Relaxed structures: Fm-3m RbCl(110) on I-42d CuInSe2(110)

3 cells of RbCl(110) on 2 of CuInSe2(110), with [1-1-2] along [1-10]; the film is strained by +2.3% and +1.9% in the plane and −1.6% along its normal. The learned potential PET-MAD placed the film on the substrate, for up to three pairs of terminations. DFT then relaxed up to 6 Å on each side of the interface, with the rest of the substrate held and the rest of the film rigid, and the same atoms of each slab alone.

The interface (24 Cl, 22 Cu, 22 In, 24 Rb and 44 Se atoms), relaxed in r2SCAN+rVV10:
136
Lattice="4.7131 6.689 0 -9.4933 6.689 0 0 0 53.76" pbc="T T F"
Se -6.941 7.616 7.197
Se 0.162 7.616 7.197
Se -2.388 4.078 7.364
Se -4.778 10.767 7.364
In -9.012 6.515 8.068
In -1.908 6.515 8.068
Cu -6.826 9.763 8.085
Cu 0.277 9.763 8.085
Cu -6.184 6.815 9.306
Cu 0.919 6.815 9.306
Se -5.91 4.343 9.409
Se 1.193 4.343 9.409
In -1.187 3.265 9.511
In -3.577 9.954 9.511
Se -3.761 7.378 9.641
Se 3.342 7.378 9.641
Se -7.209 7.451 11.41
Se -0.106 7.451 11.41
In -4.744 3.377 11.533
In 2.359 3.377 11.533
Cu -2.399 6.683 11.517
Cu 4.705 6.683 11.517
Se -2.302 4.273 11.667
Se -4.692 10.962 11.667
Se -1.115 0.937 13.458
Se -3.506 7.626 13.458
Cu -1.195 3.345 13.581
In -5.942 6.689 13.581
In 1.161 6.689 13.581
Cu -3.585 10.034 13.581
Se 1.099 4.08 13.705
Se -1.291 10.769 13.705
Se -2.453 4.08 15.503
Se -4.843 10.769 15.503
In 0 0 15.627
Cu -4.747 3.344 15.627
Cu 2.357 3.344 15.627
In -2.39 6.689 15.627
Se -7.057 7.626 15.751
Se 0.046 7.626 15.751
Se -5.862 4.282 17.549
Se 1.241 4.282 17.549
In -1.195 3.345 17.673
Cu -5.942 6.689 17.673
Cu 1.161 6.689 17.673
In -3.585 10.034 17.673
Se -3.648 7.424 17.796
Se 3.455 7.424 17.796
Se -7.199 7.424 19.595
Se -0.096 7.424 19.595
Cu 0 0 19.718
In -4.747 3.344 19.718
In 2.357 3.344 19.718
Cu -2.39 6.689 19.718
Se -2.31 4.282 19.842
Se -4.701 10.971 19.842
Se -1.115 0.937 21.64
Se -3.506 7.626 21.64
Cu -1.195 3.345 21.764
In -5.942 6.689 21.764
In 1.161 6.689 21.764
Cu -3.585 10.034 21.764
Se 1.099 4.08 21.888
Se -1.291 10.769 21.888
Se -2.455 4.079 23.684
Se -4.843 10.759 23.665
Cu -4.761 3.377 23.846
In -2.396 6.684 23.804
In 4.702 6.675 23.796
Cu -7.128 10.012 23.8
Se -7.075 7.61 23.941
Se 0.032 7.647 23.914
Se 1.296 4.27 25.742
In -1.137 3.371 25.828
Se -5.853 4.312 25.796
Cu 1.1 6.66 25.834
In -3.565 10.028 25.822
Se -3.791 7.42 25.914
Se 3.408 7.451 25.934
Cu -6.168 6.707 25.986
Cu -2.105 6.448 27.192
Cu -9.029 6.565 27.189
In 0.151 9.829 27.748
Se -0.043 7.307 27.815
In -7.037 9.948 27.854
Se -4.661 11.013 27.945
Se -2.219 4.24 28.037
Se -7.048 7.401 28.088
Cl 1.357 3.968 30.055
Rb -4.197 6.877 30.186
Cl -4.947 3.639 30.296
Rb -4.093 12.882 30.749
Rb 0.599 7.01 30.905
Cl -4.169 9.78 31.214
Rb -1.786 3.486 32.837
Cl -1.803 6.673 32.939
Cl -6.522 6.717 32.962
Cl 3.007 6.902 32.962
Rb -6.602 10.031 32.963
Rb -1.808 10.082 33.073
Cl -4.151 3.443 35.226
Cl 0.585 3.443 35.226
Rb -8.897 6.787 35.226
Rb -4.162 6.787 35.226
Rb 0.573 6.787 35.226
Cl -4.173 10.132 35.226
Rb -1.783 3.443 37.505
Cl -6.53 6.787 37.505
Cl -1.794 6.787 37.505
Cl 2.941 6.787 37.505
Rb -6.541 10.132 37.505
Rb -1.805 10.132 37.505
Cl -4.151 3.443 39.784
Cl 0.585 3.443 39.784
Rb -8.897 6.787 39.784
Rb -4.162 6.787 39.784
Rb 0.573 6.787 39.784
Cl -4.173 10.132 39.784
Rb -1.783 3.443 42.063
Cl -6.53 6.787 42.063
Cl -1.794 6.787 42.063
Cl 2.941 6.787 42.063
Rb -6.541 10.132 42.063
Rb -1.805 10.132 42.063
Cl -4.149 3.449 44.403
Cl 0.586 3.449 44.403
Rb -8.899 6.798 44.383
Rb -4.163 6.798 44.383
Rb 0.572 6.798 44.383
Cl -4.172 10.138 44.403
Rb -1.784 3.445 46.53
Rb -6.541 10.134 46.53
Rb -1.806 10.134 46.53
Cl -6.531 6.793 46.553
Cl -1.796 6.793 46.553
Cl 2.94 6.793 46.553

The strained slab of Fm-3m RbCl(110) alone (24 Cl and 24 Rb atoms), relaxed in r2SCAN+rVV10:
48
Lattice="4.7131 6.689 0 -9.4933 6.689 0 0 0 30.24" pbc="T T F"
Cl -4.134 3.448 7.206
Cl 0.606 3.446 7.207
Rb -8.887 6.795 7.246
Rb -4.156 6.806 7.243
Rb 0.584 6.796 7.245
Cl -4.155 10.137 7.209
Rb -1.768 3.453 9.37
Cl -6.518 6.795 9.377
Cl -1.784 6.795 9.371
Cl 2.952 6.796 9.374
Rb -6.524 10.14 9.378
Rb -1.787 10.138 9.376
Cl -4.138 3.449 11.707
Cl 0.598 3.449 11.707
Rb -8.884 6.793 11.707
Rb -4.149 6.793 11.707
Rb 0.587 6.793 11.707
Cl -4.16 10.138 11.707
Rb -1.77 3.449 13.986
Cl -6.517 6.793 13.986
Cl -1.781 6.793 13.986
Cl 2.954 6.793 13.986
Rb -6.528 10.138 13.986
Rb -1.792 10.138 13.986
Cl -4.138 3.449 16.266
Cl 0.598 3.449 16.266
Rb -8.884 6.793 16.266
Rb -4.149 6.793 16.266
Rb 0.587 6.793 16.266
Cl -4.16 10.138 16.266
Rb -1.77 3.449 18.545
Cl -6.517 6.793 18.545
Cl -1.781 6.793 18.545
Cl 2.954 6.793 18.545
Rb -6.528 10.138 18.545
Rb -1.792 10.138 18.545
Cl -4.136 3.455 20.884
Cl 0.599 3.455 20.884
Rb -8.886 6.803 20.865
Rb -4.15 6.803 20.865
Rb 0.585 6.803 20.865
Cl -4.159 10.144 20.884
Rb -1.771 3.451 23.012
Cl -6.518 6.799 23.034
Cl -1.783 6.799 23.034
Cl 2.953 6.799 23.034
Rb -6.528 10.14 23.012
Rb -1.793 10.14 23.012
